Relaxed structures from a DFT study of a neutral Ge atom on Si's site in clean Si(001)-2×1, with its top layer of P

They can include metastable forms and reference structures, such as a clean host or a free molecule. Learned potentials proposed many of the starting structures, and made any amorphous part.

A slab (GeH32P16Si207), relaxed in r2SCAN+rVV10 with the first 64 atoms held:
256
Lattice="15.3748 0 0 0 15.3748 0 0 0 32.5" pbc="T T F"
H 1.133 1.922 6
H 2.711 1.922 6
H 4.977 1.922 6
H 6.554 1.922 6
H 8.82 1.922 6
H 10.398 1.922 6
H 12.664 1.922 6
H 14.242 1.922 6
H 1.133 5.766 6
H 2.711 5.766 6
H 4.977 5.766 6
H 6.554 5.766 6
H 8.82 5.766 6
H 10.398 5.766 6
H 12.664 5.766 6
H 14.242 5.766 6
H 1.133 9.609 6
H 2.711 9.609 6
H 4.977 9.609 6
H 6.554 9.609 6
H 8.82 9.609 6
H 10.398 9.609 6
H 12.664 9.609 6
H 14.242 9.609 6
H 1.133 13.453 6
H 2.711 13.453 6
H 4.977 13.453 6
H 6.554 13.453 6
H 8.82 13.453 6
H 10.398 13.453 6
H 12.664 13.453 6
H 14.242 13.453 6
Si 0 1.922 6.968
Si 3.844 1.922 6.968
Si 7.687 1.922 6.968
Si 11.531 1.922 6.968
Si 0 5.766 6.968
Si 3.844 5.766 6.968
Si 7.687 5.766 6.968
Si 11.531 5.766 6.968
Si 0 9.609 6.968
Si 3.844 9.609 6.968
Si 7.687 9.609 6.968
Si 11.531 9.609 6.968
Si 0 13.453 6.968
Si 3.844 13.453 6.968
Si 7.687 13.453 6.968
Si 11.531 13.453 6.968
Si 0 0 8.327
Si 3.844 0 8.327
Si 7.687 0 8.327
Si 11.531 0 8.327
Si 0 3.844 8.327
Si 3.844 3.844 8.327
Si 7.687 3.844 8.327
Si 11.531 3.844 8.327
Si 0 7.687 8.327
Si 3.844 7.687 8.327
Si 7.687 7.687 8.327
Si 11.531 7.687 8.327
Si 0 11.531 8.327
Si 3.844 11.531 8.327
Si 7.687 11.531 8.327
Si 11.531 11.531 8.327
Si 1.922 0 9.679
Si 5.766 0 9.689
Si 9.609 0 9.679
Si 13.453 0 9.689
Si 1.922 3.844 9.679
Si 5.766 3.844 9.69
Si 9.609 3.844 9.679
Si 13.453 3.844 9.689
Si 1.922 7.687 9.679
Si 5.766 7.687 9.69
Si 9.609 7.687 9.679
Si 13.453 7.687 9.689
Si 1.922 11.531 9.679
Si 5.766 11.531 9.69
Si 9.609 11.531 9.679
Si 13.453 11.531 9.689
Si 1.922 1.922 11.033
Si 9.609 1.922 11.033
Si 1.922 5.766 11.033
Si 9.609 5.766 11.033
Si 1.922 9.609 11.033
Si 9.609 9.609 11.033
Si 1.922 13.453 11.033
Si 9.609 13.453 11.033
Si 5.766 1.922 11.052
Si 13.453 1.921 11.051
Si 5.766 5.766 11.052
Si 13.453 5.766 11.052
Si 5.766 9.609 11.052
Si 13.453 9.609 11.052
Si 5.766 13.453 11.052
Si 13.453 13.454 11.051
Si 0.011 1.921 12.401
Si 3.833 1.922 12.402
Si 7.699 1.921 12.402
Si 11.52 1.921 12.401
Si 0.011 5.765 12.401
Si 3.832 5.765 12.402
Si 7.699 5.765 12.402
Si 11.52 5.765 12.401
Si 0.011 9.609 12.401
Si 3.832 9.609 12.402
Si 7.699 9.609 12.402
Si 11.52 9.609 12.401
Si 0.011 13.454 12.401
Si 3.833 13.453 12.402
Si 7.699 13.453 12.402
Si 11.52 13.454 12.401
Si 0.018 0 13.761
Si 3.826 0 13.761
Si 7.705 0 13.761
Si 11.513 0 13.761
Si 0.016 3.843 13.759
Si 3.826 3.843 13.76
Si 7.705 3.843 13.76
Si 11.515 3.843 13.759
Si 0.017 7.687 13.76
Si 3.826 7.687 13.761
Si 7.705 7.687 13.761
Si 11.514 7.687 13.76
Si 0.016 11.532 13.759
Si 3.826 11.531 13.76
Si 7.705 11.531 13.76
Si 11.515 11.532 13.759
Si 5.765 0 15.084
Si 13.453 0 15.084
Si 5.766 3.843 15.083
Si 13.453 3.843 15.083
Si 5.765 7.687 15.083
Si 13.453 7.687 15.083
Si 5.766 11.531 15.083
Si 13.453 11.531 15.083
Si 1.922 0 15.157
Si 9.609 0 15.157
Si 1.92 3.842 15.154
Si 9.611 3.842 15.154
Si 1.922 7.687 15.156
Si 9.61 7.687 15.156
Si 1.92 11.533 15.154
Si 9.611 11.533 15.154
Si 5.766 1.922 16.428
Si 13.453 1.922 16.428
Si 5.766 5.766 16.427
Si 13.453 5.765 16.427
Si 5.766 9.609 16.427
Si 13.453 9.61 16.427
Si 5.766 13.453 16.428
Si 13.453 13.453 16.428
Si 1.922 1.922 16.531
Si 9.609 1.922 16.531
Si 1.919 5.763 16.527
Si 9.612 5.763 16.527
Si 1.919 9.612 16.527
Si 9.612 9.612 16.527
Si 1.922 13.453 16.531
Si 9.609 13.453 16.531
Si 3.899 1.922 17.839
Si 7.632 1.922 17.839
Si 11.586 1.922 17.838
Si 15.32 1.922 17.838
Si 3.895 5.761 17.833
Si 7.636 5.761 17.833
Si 11.586 5.765 17.838
Si 15.32 5.766 17.838
Si 3.895 9.614 17.833
Si 7.636 9.614 17.833
Si 11.586 9.609 17.838
Si 15.32 9.609 17.838
Si 3.899 13.452 17.839
Si 7.632 13.453 17.839
Si 11.586 13.453 17.838
Si 15.32 13.453 17.838
Si 3.923 0 19.199
Si 7.608 0 19.199
Si 11.61 0 19.197
Si 15.296 0 19.197
Si 3.923 3.844 19.2
Si 7.608 3.844 19.2
Si 11.61 3.844 19.198
Si 15.296 3.844 19.198
Si 3.896 7.687 19.178
Si 7.635 7.687 19.178
Si 11.613 7.687 19.198
Si 15.292 7.687 19.198
Si 3.923 11.531 19.2
Si 7.608 11.531 19.2
Si 11.61 11.531 19.198
Si 15.296 11.531 19.198
Si 1.922 0 20.395
Si 9.61 0 20.395
Si 1.921 3.844 20.395
Si 9.61 3.844 20.396
Si 1.915 7.687 20.396
Si 9.616 7.687 20.396
Si 1.921 11.531 20.395
Si 9.61 11.531 20.395
Si 5.765 0 20.715
Si 13.453 0 20.711
Si 5.766 3.838 20.718
Si 13.453 3.844 20.713
Ge 5.765 7.687 20.719
Si 13.453 7.687 20.713
Si 5.766 11.537 20.718
Si 13.453 11.531 20.713
Si 1.922 1.922 21.68
Si 9.609 1.922 21.68
Si 1.925 5.765 21.682
Si 9.606 5.765 21.682
Si 1.925 9.61 21.682
Si 9.606 9.61 21.682
Si 1.922 13.453 21.68
Si 9.61 13.453 21.68
Si 5.766 1.918 22.136
Si 13.453 1.921 22.131
Si 13.453 5.766 22.132
Si 13.453 9.609 22.132
Si 5.766 13.457 22.136
Si 13.453 13.454 22.131
Si 5.766 5.737 22.16
Si 5.766 9.638 22.16
Si 0.219 1.921 23.246
Si 3.621 1.921 23.249
Si 7.91 1.921 23.249
Si 11.312 1.921 23.246
Si 0.22 5.765 23.245
Si 11.311 5.764 23.245
Si 0.22 9.61 23.245
Si 11.311 9.611 23.245
Si 0.219 13.454 23.246
Si 3.621 13.453 23.249
Si 7.91 13.454 23.249
Si 11.312 13.453 23.246
Si 3.62 5.759 23.257
Si 7.911 5.76 23.257
Si 3.62 9.616 23.257
Si 7.912 9.615 23.257
P 0.769 0 24.52
P 3.068 0 24.521
P 8.462 0 24.522
P 10.76 0 24.52
P 0.766 3.842 24.521
P 3.063 3.839 24.527
P 8.469 3.839 24.527
P 10.767 3.842 24.521
P 0.77 7.687 24.52
P 3.068 7.687 24.526
P 8.462 7.687 24.526
P 10.76 7.688 24.52
P 0.766 11.533 24.521
P 3.063 11.536 24.527
P 8.469 11.536 24.527
P 10.767 11.533 24.521

A slab (GeH32P16Si207), relaxed in r2SCAN+rVV10 with the first 64 atoms held:
256
Lattice="15.3748 0 0 0 15.3748 0 0 0 32.5" pbc="T T F"
H 1.133 1.922 6
H 2.711 1.922 6
H 4.977 1.922 6
H 6.554 1.922 6
H 8.82 1.922 6
H 10.398 1.922 6
H 12.664 1.922 6
H 14.242 1.922 6
H 1.133 5.766 6
H 2.711 5.766 6
H 4.977 5.766 6
H 6.554 5.766 6
H 8.82 5.766 6
H 10.398 5.766 6
H 12.664 5.766 6
H 14.242 5.766 6
H 1.133 9.609 6
H 2.711 9.609 6
H 4.977 9.609 6
H 6.554 9.609 6
H 8.82 9.609 6
H 10.398 9.609 6
H 12.664 9.609 6
H 14.242 9.609 6
H 1.133 13.453 6
H 2.711 13.453 6
H 4.977 13.453 6
H 6.554 13.453 6
H 8.82 13.453 6
H 10.398 13.453 6
H 12.664 13.453 6
H 14.242 13.453 6
Si 0 1.922 6.968
Si 3.844 1.922 6.968
Si 7.687 1.922 6.968
Si 11.531 1.922 6.968
Si 0 5.766 6.968
Si 3.844 5.766 6.968
Si 7.687 5.766 6.968
Si 11.531 5.766 6.968
Si 0 9.609 6.968
Si 3.844 9.609 6.968
Si 7.687 9.609 6.968
Si 11.531 9.609 6.968
Si 0 13.453 6.968
Si 3.844 13.453 6.968
Si 7.687 13.453 6.968
Si 11.531 13.453 6.968
Si 0 0 8.327
Si 3.844 0 8.327
Si 7.687 0 8.327
Si 11.531 0 8.327
Si 0 3.844 8.327
Si 3.844 3.844 8.327
Si 7.687 3.844 8.327
Si 11.531 3.844 8.327
Si 0 7.687 8.327
Si 3.844 7.687 8.327
Si 7.687 7.687 8.327
Si 11.531 7.687 8.327
Si 0 11.531 8.327
Si 3.844 11.531 8.327
Si 7.687 11.531 8.327
Si 11.531 11.531 8.327
Si 1.922 0 9.678
Si 5.766 0 9.69
Si 9.609 0 9.679
Si 13.453 0 9.69
Si 1.922 3.844 9.679
Si 5.766 3.844 9.69
Si 9.609 3.844 9.679
Si 13.453 3.844 9.69
Si 1.922 7.687 9.679
Si 5.766 7.687 9.69
Si 9.609 7.687 9.679
Si 13.453 7.687 9.69
Si 1.922 11.531 9.679
Si 5.766 11.531 9.69
Si 9.609 11.531 9.679
Si 13.453 11.531 9.69
Si 1.922 1.921 11.032
Si 9.609 1.922 11.033
Si 1.922 5.766 11.033
Si 9.609 5.766 11.033
Si 1.922 9.609 11.033
Si 9.609 9.609 11.033
Si 1.922 13.454 11.032
Si 9.609 13.453 11.033
Si 5.766 1.922 11.052
Si 13.453 1.922 11.052
Si 5.766 5.765 11.052
Si 13.453 5.766 11.052
Si 5.766 9.609 11.052
Si 13.453 9.609 11.052
Si 5.766 13.453 11.052
Si 13.453 13.453 11.052
Si 0.012 1.921 12.4
Si 3.832 1.921 12.4
Si 7.699 1.922 12.402
Si 11.519 1.922 12.402
Si 0.012 5.765 12.401
Si 3.832 5.765 12.401
Si 7.699 5.765 12.402
Si 11.52 5.766 12.402
Si 0.012 9.609 12.401
Si 3.832 9.609 12.401
Si 7.699 9.609 12.402
Si 11.52 9.609 12.402
Si 0.012 13.454 12.4
Si 3.832 13.454 12.4
Si 7.699 13.453 12.402
Si 11.519 13.453 12.402
Si 0.018 0 13.761
Si 3.826 0 13.761
Si 7.705 0 13.761
Si 11.513 0 13.761
Si 0.019 3.842 13.759
Si 3.825 3.843 13.759
Si 7.705 3.844 13.761
Si 11.513 3.844 13.761
Si 0.018 7.687 13.76
Si 3.826 7.687 13.76
Si 7.705 7.687 13.761
Si 11.514 7.687 13.761
Si 0.019 11.532 13.759
Si 3.825 11.532 13.759
Si 7.705 11.531 13.761
Si 11.513 11.531 13.761
Si 5.766 0 15.083
Si 13.453 0 15.083
Si 5.764 3.841 15.08
Si 13.455 3.841 15.08
Si 5.765 7.687 15.083
Si 13.453 7.687 15.083
Si 5.764 11.533 15.08
Si 13.455 11.533 15.08
Si 1.922 0 15.157
Si 9.609 0 15.157
Si 1.922 3.843 15.156
Si 9.609 3.844 15.158
Si 1.922 7.687 15.157
Si 9.609 7.687 15.156
Si 1.922 11.532 15.156
Si 9.609 11.53 15.158
Si 5.766 1.922 16.427
Si 13.453 1.922 16.427
Si 5.762 5.763 16.423
Si 13.456 5.762 16.423
Si 5.762 9.612 16.423
Si 13.456 9.612 16.423
Si 5.765 13.453 16.427
Si 13.453 13.453 16.427
Si 1.922 1.922 16.531
Si 9.609 1.922 16.532
Si 1.922 5.765 16.531
Si 9.609 5.767 16.532
Si 1.922 9.61 16.531
Si 9.609 9.608 16.532
Si 1.922 13.453 16.531
Si 9.609 13.453 16.532
Si 3.899 1.922 17.838
Si 7.632 1.922 17.838
Si 11.586 1.922 17.838
Si 15.32 1.922 17.838
Si 3.899 5.765 17.838
Si 7.628 5.763 17.834
Si 11.591 5.762 17.834
Si 15.32 5.765 17.838
Si 3.899 9.61 17.838
Si 7.628 9.612 17.834
Si 11.591 9.612 17.834
Si 15.32 9.61 17.838
Si 3.899 13.453 17.838
Si 7.632 13.453 17.838
Si 11.586 13.452 17.838
Si 15.32 13.453 17.838
Si 3.923 0 19.198
Si 7.608 0 19.198
Si 11.61 0 19.198
Si 15.295 0 19.198
Si 3.923 3.843 19.198
Si 7.608 3.844 19.199
Si 11.611 3.844 19.199
Si 15.296 3.843 19.197
Si 3.92 7.687 19.197
Si 7.578 7.687 19.181
Si 11.64 7.687 19.181
Si 15.298 7.687 19.197
Si 3.923 11.531 19.198
Si 7.608 11.531 19.199
Si 11.611 11.531 19.199
Si 15.296 11.531 19.197
Si 1.922 0 20.394
Si 9.609 0 20.395
Si 1.922 3.843 20.394
Si 9.609 3.836 20.395
Si 1.922 7.687 20.394
Ge 9.609 7.687 20.391
Si 1.922 11.531 20.394
Si 9.609 11.539 20.395
Si 5.765 0 20.714
Si 13.453 0 20.714
Si 5.765 3.843 20.714
Si 13.454 3.843 20.714
Si 5.758 7.687 20.715
Si 13.46 7.687 20.715
Si 5.765 11.532 20.714
Si 13.454 11.532 20.714
Si 1.922 1.922 21.679
Si 9.609 1.918 21.682
Si 9.609 5.741 21.699
Si 1.922 5.765 21.678
Si 1.922 9.609 21.678
Si 9.609 9.634 21.698
Si 1.922 13.453 21.679
Si 9.609 13.457 21.682
Si 5.766 1.921 22.134
Si 13.452 1.921 22.134
Si 5.766 5.764 22.135
Si 13.453 5.764 22.134
Si 5.766 9.611 22.135
Si 13.453 9.611 22.135
Si 5.766 13.453 22.134
Si 13.452 13.454 22.134
Si 0.221 1.921 23.246
Si 3.623 1.922 23.246
Si 7.908 1.921 23.249
Si 11.31 1.921 23.249
Si 0.221 5.766 23.246
Si 3.623 5.765 23.246
Si 0.221 9.609 23.246
Si 3.623 9.61 23.246
Si 0.221 13.454 23.246
Si 3.623 13.453 23.246
Si 7.908 13.454 23.249
Si 11.31 13.453 23.249
Si 7.905 5.76 23.256
Si 11.314 5.759 23.255
Si 7.905 9.615 23.256
Si 11.314 9.615 23.255
P 0.772 0 24.52
P 3.07 0 24.519
P 8.459 0 24.523
P 10.758 0 24.523
P 0.773 3.844 24.519
P 3.071 3.843 24.519
P 8.459 3.837 24.53
P 10.761 3.837 24.53
P 0.772 7.687 24.519
P 3.07 7.687 24.519
P 8.46 7.687 24.521
P 10.758 7.688 24.52
P 0.773 11.532 24.52
P 3.071 11.531 24.519
P 8.459 11.538 24.53
P 10.761 11.538 24.53

A slab (GeH32P16Si207), relaxed in r2SCAN+rVV10 with the first 64 atoms held:
256
Lattice="15.3748 0 0 0 15.3748 0 0 0 32.5" pbc="T T F"
H 1.133 1.922 6
H 2.711 1.922 6
H 4.977 1.922 6
H 6.554 1.922 6
H 8.82 1.922 6
H 10.398 1.922 6
H 12.664 1.922 6
H 14.242 1.922 6
H 1.133 5.766 6
H 2.711 5.766 6
H 4.977 5.766 6
H 6.554 5.766 6
H 8.82 5.766 6
H 10.398 5.766 6
H 12.664 5.766 6
H 14.242 5.766 6
H 1.133 9.609 6
H 2.711 9.609 6
H 4.977 9.609 6
H 6.554 9.609 6
H 8.82 9.609 6
H 10.398 9.609 6
H 12.664 9.609 6
H 14.242 9.609 6
H 1.133 13.453 6
H 2.711 13.453 6
H 4.977 13.453 6
H 6.554 13.453 6
H 8.82 13.453 6
H 10.398 13.453 6
H 12.664 13.453 6
H 14.242 13.453 6
Si 0 1.922 6.968
Si 3.844 1.922 6.968
Si 7.687 1.922 6.968
Si 11.531 1.922 6.968
Si 0 5.766 6.968
Si 3.844 5.766 6.968
Si 7.687 5.766 6.968
Si 11.531 5.766 6.968
Si 0 9.609 6.968
Si 3.844 9.609 6.968
Si 7.687 9.609 6.968
Si 11.531 9.609 6.968
Si 0 13.453 6.968
Si 3.844 13.453 6.968
Si 7.687 13.453 6.968
Si 11.531 13.453 6.968
Si 0 0 8.327
Si 3.844 0 8.327
Si 7.687 0 8.327
Si 11.531 0 8.327
Si 0 3.844 8.327
Si 3.844 3.844 8.327
Si 7.687 3.844 8.327
Si 11.531 3.844 8.327
Si 0 7.687 8.327
Si 3.844 7.687 8.327
Si 7.687 7.687 8.327
Si 11.531 7.687 8.327
Si 0 11.531 8.327
Si 3.844 11.531 8.327
Si 7.687 11.531 8.327
Si 11.531 11.531 8.327
Si 1.922 -0.001 9.679
Si 5.766 0 9.69
Si 9.609 0 9.679
Si 13.453 -0.001 9.689
Si 1.922 3.844 9.679
Si 5.766 3.844 9.69
Si 9.609 3.844 9.679
Si 13.453 3.844 9.689
Si 1.922 7.688 9.679
Si 5.766 7.688 9.69
Si 9.609 7.688 9.679
Si 13.453 7.688 9.689
Si 1.921 11.532 9.679
Si 5.766 11.531 9.69
Si 9.609 11.531 9.679
Si 13.453 11.532 9.689
Si 1.921 1.921 11.032
Si 9.609 1.922 11.033
Si 1.922 5.766 11.033
Si 9.61 5.766 11.033
Si 1.921 9.61 11.032
Si 9.609 9.609 11.033
Si 1.922 13.453 11.034
Si 9.609 13.453 11.034
Si 5.766 1.922 11.053
Si 13.454 1.921 11.051
Si 5.765 5.766 11.052
Si 13.453 5.766 11.052
Si 5.766 9.609 11.053
Si 13.454 9.61 11.051
Si 5.766 13.453 11.053
Si 13.453 13.453 11.053
Si 0.011 1.921 12.402
Si 3.83 1.92 12.399
Si 7.699 1.922 12.402
Si 11.521 1.92 12.399
Si 0.011 5.766 12.402
Si 3.832 5.766 12.401
Si 7.699 5.766 12.401
Si 11.52 5.766 12.401
Si 0.011 9.61 12.402
Si 3.83 9.612 12.399
Si 7.699 9.609 12.402
Si 11.521 9.611 12.399
Si 0.011 13.453 12.402
Si 3.832 13.453 12.402
Si 7.699 13.453 12.402
Si 11.52 13.453 12.402
Si 0.018 0 13.762
Si 3.826 0 13.761
Si 7.705 0 13.762
Si 11.514 0 13.761
Si 0.018 3.843 13.761
Si 3.823 3.841 13.757
Si 7.705 3.844 13.761
Si 11.517 3.841 13.757
Si 0.018 7.688 13.761
Si 3.823 7.691 13.757
Si 7.705 7.687 13.761
Si 11.517 7.69 13.757
Si 0.018 11.531 13.761
Si 3.826 11.531 13.762
Si 7.705 11.531 13.762
Si 11.514 11.531 13.761
Si 5.766 0 15.084
Si 13.453 0 15.084
Si 5.761 3.84 15.078
Si 13.453 3.843 15.083
Si 5.761 7.691 15.078
Si 13.453 7.688 15.083
Si 5.766 11.531 15.084
Si 13.453 11.531 15.084
Si 1.922 0 15.158
Si 9.609 0 15.158
Si 1.922 3.843 15.157
Si 9.614 3.84 15.152
Si 1.922 7.688 15.157
Si 9.614 7.691 15.152
Si 1.922 11.531 15.158
Si 9.609 11.531 15.158
Si 5.765 1.922 16.429
Si 13.453 1.922 16.428
Si 5.736 5.766 16.408
Si 13.456 5.766 16.427
Si 5.765 9.609 16.429
Si 13.453 9.609 16.428
Si 5.766 13.453 16.429
Si 13.453 13.453 16.428
Si 1.922 1.922 16.532
Si 9.61 1.922 16.533
Si 1.918 5.766 16.532
Si 9.636 5.766 16.513
Si 1.922 9.609 16.532
Si 9.61 9.609 16.533
Si 1.922 13.453 16.532
Si 9.609 13.453 16.532
Si 3.898 1.921 17.84
Si 7.632 1.915 17.84
Si 11.586 1.921 17.839
Si 15.32 1.922 17.839
Si 3.891 5.765 17.839
Ge 7.63 5.766 17.839
Si 11.593 5.765 17.839
Si 15.32 5.766 17.84
Si 3.898 9.61 17.84
Si 7.632 9.616 17.84
Si 11.586 9.61 17.839
Si 15.32 9.609 17.839
Si 3.899 13.453 17.84
Si 7.633 13.453 17.84
Si 11.586 13.453 17.839
Si 15.32 13.453 17.839
Si 3.923 0 19.2
Si 11.61 0 19.199
Si 15.296 0 19.199
Si 3.924 3.843 19.199
Si 7.61 3.817 19.219
Si 11.611 3.843 19.199
Si 15.296 3.843 19.199
Si 3.924 7.688 19.199
Si 7.61 7.715 19.22
Si 11.611 7.688 19.198
Si 15.296 7.688 19.199
Si 3.923 11.531 19.2
Si 7.608 11.535 19.2
Si 11.61 11.531 19.199
Si 15.296 11.531 19.199
Si 7.608 15.371 19.201
Si 1.922 0 20.396
Si 9.61 -0.001 20.397
Si 1.923 3.843 20.396
Si 9.614 3.839 20.402
Si 1.923 7.688 20.396
Si 9.614 7.692 20.402
Si 1.922 11.531 20.396
Si 9.61 11.532 20.397
Si 5.765 -0.001 20.716
Si 13.453 0 20.715
Si 5.763 3.839 20.722
Si 13.453 3.843 20.715
Si 5.762 7.692 20.722
Si 13.453 7.688 20.715
Si 5.765 11.532 20.716
Si 13.453 11.531 20.715
Si 1.923 1.921 21.681
Si 9.613 1.918 21.686
Si 1.922 5.766 21.681
Si 9.608 5.766 21.681
Si 1.923 9.61 21.681
Si 9.613 9.613 21.686
Si 1.921 13.453 21.681
Si 9.61 13.453 21.683
Si 5.763 1.918 22.141
Si 13.453 1.921 22.135
Si 5.766 5.766 22.136
Si 13.453 5.766 22.134
Si 5.763 9.613 22.141
Si 13.453 9.61 22.135
Si 5.765 13.453 22.137
Si 13.452 13.453 22.135
Si 0.22 1.921 23.247
Si 7.909 1.92 23.25
Si 0.22 5.766 23.247
Si 3.623 5.765 23.248
Si 7.908 5.766 23.249
Si 11.311 5.765 23.248
Si 0.22 9.609 23.247
Si 7.909 9.61 23.25
Si 0.219 13.454 23.247
Si 3.622 13.452 23.249
Si 7.909 13.454 23.249
Si 3.621 1.92 23.251
Si 11.313 1.919 23.253
Si 3.621 9.612 23.251
Si 11.313 9.612 23.253
Si 11.311 13.452 23.25
P 0.769 0 24.522
P 3.067 -0.001 24.524
P 8.46 -0.001 24.524
P 0.772 3.844 24.521
P 3.07 3.844 24.522
P 8.462 3.843 24.523
P 10.76 3.844 24.522
P 0.771 7.687 24.521
P 3.069 7.687 24.522
P 8.461 7.688 24.523
P 10.759 7.687 24.522
P 0.77 11.532 24.522
P 3.068 11.533 24.524
P 8.462 11.532 24.524
P 10.76 11.533 24.526
P 10.759 15.373 24.526
